Relaxed structures: Cmcm ScSi(001) on P4/mmm Ca3BN3(110)

4 cells of ScSi(001) on 2 of Ca3BN3(110), with [100] along [001]; the film is strained by +1.6% and +1.4% in the plane and −0.6% along its normal. The learned potential PET-MAD placed the film on the substrate, for up to three pairs of terminations. DFT then relaxed up to 6 Å on each side of the interface, with the rest of the substrate held and the rest of the film rigid, and the same atoms of each slab alone.

The interface (18 B, 54 Ca, 54 N, 28 Sc and 28 Si atoms), relaxed in r2SCAN+rVV10:
182
Lattice="0 8.0988 0 -10.0255 0 0 0 0 48" pbc="T T F"
Ca -7.517 2.194 7.24
Ca -2.505 2.194 7.24
B -5.013 4.04 7.248
B 0 4.04 7.248
Ca -7.517 5.897 7.241
Ca -2.504 5.897 7.241
N -5.018 2.688 7.296
N -0.005 2.688 7.296
N -10.022 5.391 7.304
N -5.009 5.391 7.304
Ca -10.022 8.097 7.378
N -7.522 8.093 7.351
Ca -5.01 8.097 7.378
N -2.51 8.093 7.351
Ca -5.013 2.271 9.752
Ca 0 2.271 9.752
N -7.522 2.705 9.762
N -2.509 2.705 9.762
B -7.518 4.05 9.756
B -2.506 4.05 9.756
N -7.517 5.395 9.766
N -2.504 5.395 9.766
Ca -10.024 5.825 9.754
Ca -5.011 5.825 9.754
Ca -7.519 8.096 9.798
N -5.013 8.097 9.764
Ca -2.506 8.096 9.798
N 0 8.097 9.764
N -7.519 0 12.263
Ca -5.013 0 12.263
N -2.506 0 12.263
Ca 0 0 12.263
Ca -7.519 2.25 12.263
Ca -2.506 2.25 12.263
N -5.013 2.703 12.263
N 0 2.703 12.263
B -5.013 4.049 12.263
B 0 4.049 12.263
N -5.013 5.396 12.263
N 0 5.396 12.263
Ca -7.519 5.848 12.263
Ca -2.506 5.848 12.263
Ca -7.519 0 14.769
N -5.013 0 14.769
Ca -2.506 0 14.769
N 0 0 14.769
Ca -5.013 2.25 14.769
Ca 0 2.25 14.769
N -7.519 2.703 14.769
N -2.506 2.703 14.769
B -7.519 4.049 14.769
B -2.506 4.049 14.769
N -7.519 5.396 14.769
N -2.506 5.396 14.769
Ca -5.013 5.848 14.769
Ca 0 5.848 14.769
N -7.519 0 17.276
Ca -5.013 0 17.276
N -2.506 0 17.276
Ca 0 0 17.276
Ca -7.519 2.25 17.276
Ca -2.506 2.25 17.276
N -5.013 2.703 17.276
N 0 2.703 17.276
B -5.013 4.049 17.276
B 0 4.049 17.276
N -5.013 5.396 17.276
N 0 5.396 17.276
Ca -7.519 5.848 17.276
Ca -2.506 5.848 17.276
Ca -7.519 0 19.782
N -5.013 0 19.782
Ca -2.506 0 19.782
N 0 0 19.782
Ca -5.013 2.25 19.782
Ca 0 2.25 19.782
N -7.519 2.703 19.782
N -2.506 2.703 19.782
B -7.519 4.049 19.782
B -2.506 4.049 19.782
N -7.519 5.396 19.782
N -2.506 5.396 19.782
Ca -5.013 5.848 19.782
Ca 0 5.848 19.782
N -7.519 0 22.288
Ca -5.013 0 22.288
N -2.506 0 22.288
Ca 0 0 22.288
Ca -7.519 2.25 22.288
Ca -2.506 2.25 22.288
N -5.013 2.703 22.288
N 0 2.703 22.288
B -5.013 4.049 22.288
B 0 4.049 22.288
N -5.013 5.396 22.288
N 0 5.396 22.288
Ca -7.519 5.848 22.288
Ca -2.506 5.848 22.288
Ca -5.016 2.282 24.737
N -7.573 2.693 24.746
B -7.564 4.04 24.738
N -7.568 5.387 24.733
Ca -5.01 5.819 24.719
N -4.929 0.004 24.757
N -2.512 2.695 24.796
B -2.51 4.045 24.797
N -2.507 5.395 24.782
Ca -7.518 8.098 24.763
Ca -2.471 8.096 24.754
Ca -0.043 2.268 24.888
Ca -0.041 5.816 24.878
N -10.003 8.091 24.954
Ca -4.915 8.076 27.049
N -5.097 2.718 27.089
B -5.06 4.065 27.086
N -5.07 5.411 27.053
Ca -7.51 2.255 27.237
Ca -7.499 5.812 27.214
Ca -2.685 2.306 27.419
N -0.118 2.66 27.418
N -0.117 5.393 27.408
Ca -2.671 5.762 27.414
Ca -9.951 8.082 27.392
N -7.223 8.081 27.374
B -0.158 4.027 27.524
N -2.447 8.084 27.588
Sc -6.606 8.063 29.427
Si -2.852 8.073 29.38
Sc -0.547 2.247 29.804
Si -2.768 4.021 29.763
Sc -0.54 5.79 29.81
Sc -5.696 3.987 29.864
Si -7.905 2.171 30.006
Si -7.889 5.824 29.984
Si -1.259 8.064 31.342
Sc -3.456 1.946 31.455
Sc -3.456 6.081 31.454
Si -6.28 1.947 31.635
Si -6.282 6.063 31.628
Si -1.314 4.015 31.657
Sc -8.576 8.051 31.698
Sc -8.547 4.008 31.813
Si -2.926 8.058 33.334
Sc -0.708 1.952 33.398
Sc -5.701 4.011 33.441
Si -2.935 4.006 33.432
Sc -0.708 6.073 33.398
Si -7.895 1.965 33.496
Si -7.895 6.041 33.495
Sc -5.701 8.058 33.455
Si -6.279 1.996 35.267
Sc -3.482 1.973 35.266
Sc -8.495 3.998 35.266
Si -1.266 4.02 35.267
Si -6.279 6.045 35.267
Sc -3.482 6.023 35.266
Sc -8.495 8.047 35.266
Si -1.266 8.07 35.267
Si -7.873 1.982 37.071
Sc -0.653 1.989 37.069
Sc -5.665 4.013 37.069
Si -2.86 4.006 37.071
Si -7.873 6.031 37.071
Sc -0.653 6.038 37.069
Sc -5.665 8.063 37.069
Si -2.86 8.056 37.071
Si -6.272 1.989 38.887
Sc -3.446 1.984 38.928
Sc -8.459 4.009 38.928
Si -1.26 4.014 38.887
Si -6.272 6.039 38.887
Sc -3.446 6.033 38.928
Sc -8.459 8.058 38.928
Si -1.26 8.063 38.887
Sc -0.722 1.988 40.65
Sc -5.734 4.013 40.65
Sc -0.722 6.037 40.65
Sc -5.734 8.062 40.65
Si -7.687 1.986 40.789
Si -2.675 4.011 40.789
Si -7.687 6.036 40.789
Si -2.675 8.061 40.789

The strained slab of Cmcm ScSi(001) alone (28 Sc and 28 Si atoms), relaxed in r2SCAN+rVV10:
56
Lattice="0 8.0988 0 -10.0255 0 0 0 0 25.6" pbc="T T F"
Si -7.705 1.977 7.209
Si -2.693 4.002 7.209
Si -7.705 6.027 7.209
Si -2.693 8.051 7.209
Sc -0.744 1.977 7.362
Sc -5.757 4.002 7.362
Sc -0.744 6.026 7.362
Sc -5.757 8.051 7.362
Si -6.32 1.978 9.125
Sc -3.47 1.976 9.095
Sc -8.482 4.001 9.095
Si -1.307 4.002 9.125
Si -6.32 6.027 9.125
Sc -3.47 6.025 9.095
Sc -8.482 8.05 9.095
Si -1.307 8.052 9.125
Si -7.916 1.973 10.975
Sc -0.691 1.979 10.958
Sc -5.704 4.004 10.958
Si -2.903 3.998 10.975
Si -7.916 6.022 10.975
Sc -0.691 6.029 10.958
Si -2.903 8.047 10.975
Sc -5.704 8.053 10.958
Si -6.29 1.988 12.802
Sc -3.493 1.966 12.802
Sc -8.505 3.991 12.802
Si -1.277 4.013 12.802
Si -6.29 6.038 12.802
Sc -3.493 6.016 12.802
Sc -8.505 8.04 12.802
Si -1.277 8.062 12.802
Si -7.884 1.975 14.606
Sc -0.663 1.981 14.605
Sc -5.676 4.006 14.605
Si -2.871 3.999 14.606
Si -7.884 6.024 14.606
Sc -0.663 6.031 14.605
Si -2.871 8.049 14.606
Sc -5.676 8.055 14.605
Si -6.283 1.982 16.422
Si -1.27 4.007 16.422
Si -6.283 6.032 16.422
Si -1.27 8.056 16.422
Sc -3.457 1.977 16.463
Sc -8.47 4.002 16.463
Sc -3.457 6.026 16.463
Sc -8.47 8.051 16.463
Sc -0.732 1.981 18.186
Sc -5.745 4.006 18.186
Sc -0.732 6.03 18.186
Sc -5.745 8.055 18.186
Si -7.698 1.979 18.325
Si -2.685 4.004 18.325
Si -7.698 6.029 18.325
Si -2.685 8.053 18.325
